Relaxed structures: Cu(001) on TiO2(101) (rutile structure)

The metal film is strained to fit the substrate, and the learned potential PET-MAD placed it. DFT then relaxed the substrate's upper half and the film's two nearest planes, with the rest of the film rigid.

The substrate's slab alone (48 O and 24 Ti atoms), relaxed in r2SCAN+rVV10:
72
Lattice="-5.4516 0 0 0 -13.75 0 0 0 27.216" pbc="T T F"
O -4.374 -10.49 5.5
O -1.648 -10.135 5.5
O -4.374 -5.907 5.5
O -1.648 -5.551 5.5
O -4.374 -1.323 5.5
O -1.648 -0.968 5.5
Ti -0.374 -11.217 6.308
Ti -3.099 -9.409 6.308
Ti -0.374 -6.633 6.308
Ti -3.099 -4.825 6.308
Ti -0.374 -2.05 6.308
Ti -3.099 -0.242 6.308
O -4.751 -12.844 6.947
O -2.025 -12.364 6.947
O -4.751 -8.261 6.947
O -2.025 -7.781 6.947
O -4.751 -3.677 6.947
O -2.025 -3.198 6.947
O -0.508 -10.54 7.987
O -3.234 -10.084 7.987
O -0.508 -5.957 7.987
O -3.234 -5.501 7.987
O -0.508 -1.374 7.987
O -3.234 -0.918 7.987
Ti -4.836 -13.593 8.648
Ti -2.11 -11.615 8.649
Ti -4.836 -9.01 8.648
Ti -2.11 -7.032 8.649
Ti -4.836 -4.426 8.648
Ti -2.11 -2.449 8.649
O -0.896 -12.853 9.462
O -3.622 -12.355 9.462
O -0.896 -8.27 9.462
O -3.622 -7.772 9.462
O -0.896 -3.686 9.462
O -3.622 -3.189 9.462
O -2.087 -10.569 10.417
O -4.813 -10.056 10.417
O -2.087 -5.986 10.417
O -4.813 -5.472 10.417
O -2.087 -1.403 10.417
O -4.813 -0.889 10.417
Ti -3.609 -11.301 11.237
Ti -0.883 -9.324 11.237
Ti -3.609 -6.717 11.237
Ti -0.883 -4.74 11.237
Ti -3.609 -2.134 11.237
Ti -0.883 -0.157 11.237
O -2.482 -12.833 11.9
O -5.208 -12.375 11.9
O -2.482 -8.25 11.9
O -5.208 -7.791 11.9
O -2.482 -3.667 11.9
O -5.208 -3.208 11.9
O -3.692 -10.552 12.939
O -0.966 -10.073 12.939
O -3.692 -5.969 12.939
O -0.966 -5.489 12.939
O -3.692 -1.385 12.939
O -0.966 -0.906 12.939
Ti -2.616 -13.508 13.58
Ti -5.341 -11.7 13.58
Ti -2.616 -8.925 13.58
Ti -5.341 -7.117 13.58
Ti -2.616 -4.341 13.58
Ti -5.341 -2.533 13.58
O -4.068 -12.782 14.387
O -1.342 -12.426 14.387
O -4.068 -8.198 14.387
O -1.342 -7.843 14.387
O -4.068 -3.615 14.387
O -1.342 -3.26 14.387

The strained film alone (48 Cu atoms), relaxed in r2SCAN+rVV10:
48
Lattice="-5.4516 0 0 0 -13.75 0 0 0 27.216" pbc="T T F"
Cu -2.771 -13.261 16.545
Cu -0.5 -12.115 16.545
Cu -3.68 -10.97 16.545
Cu -1.408 -9.824 16.545
Cu -4.588 -8.678 16.545
Cu -2.317 -7.532 16.545
Cu -0.045 -6.386 16.545
Cu -3.226 -5.24 16.545
Cu -0.954 -4.095 16.545
Cu -4.134 -2.949 16.545
Cu -1.863 -1.803 16.545
Cu -5.043 -0.657 16.545
Cu -4.36 -12.688 18.316
Cu -2.088 -11.542 18.316
Cu -5.269 -10.396 18.316
Cu -2.997 -9.25 18.316
Cu -0.725 -8.104 18.316
Cu -3.906 -6.959 18.316
Cu -1.634 -5.813 18.316
Cu -4.814 -4.667 18.316
Cu -2.543 -3.521 18.316
Cu -0.271 -2.375 18.316
Cu -3.451 -1.229 18.316
Cu -1.18 -0.084 18.316
Cu -2.77 -13.26 20.156
Cu -0.498 -12.114 20.156
Cu -3.678 -10.968 20.156
Cu -1.407 -9.822 20.156
Cu -4.587 -8.677 20.156
Cu -2.315 -7.531 20.156
Cu -0.044 -6.385 20.156
Cu -3.224 -5.239 20.156
Cu -0.952 -4.093 20.156
Cu -4.133 -2.947 20.156
Cu -1.861 -1.802 20.156
Cu -5.041 -0.656 20.156
Cu -4.36 -12.687 21.937
Cu -2.088 -11.541 21.937
Cu -5.268 -10.395 21.937
Cu -2.997 -9.249 21.937
Cu -0.725 -8.104 21.937
Cu -3.905 -6.958 21.937
Cu -1.634 -5.812 21.937
Cu -4.814 -4.666 21.937
Cu -2.543 -3.52 21.937
Cu -0.271 -2.374 21.937
Cu -3.451 -1.229 21.937
Cu -1.18 -0.083 21.937
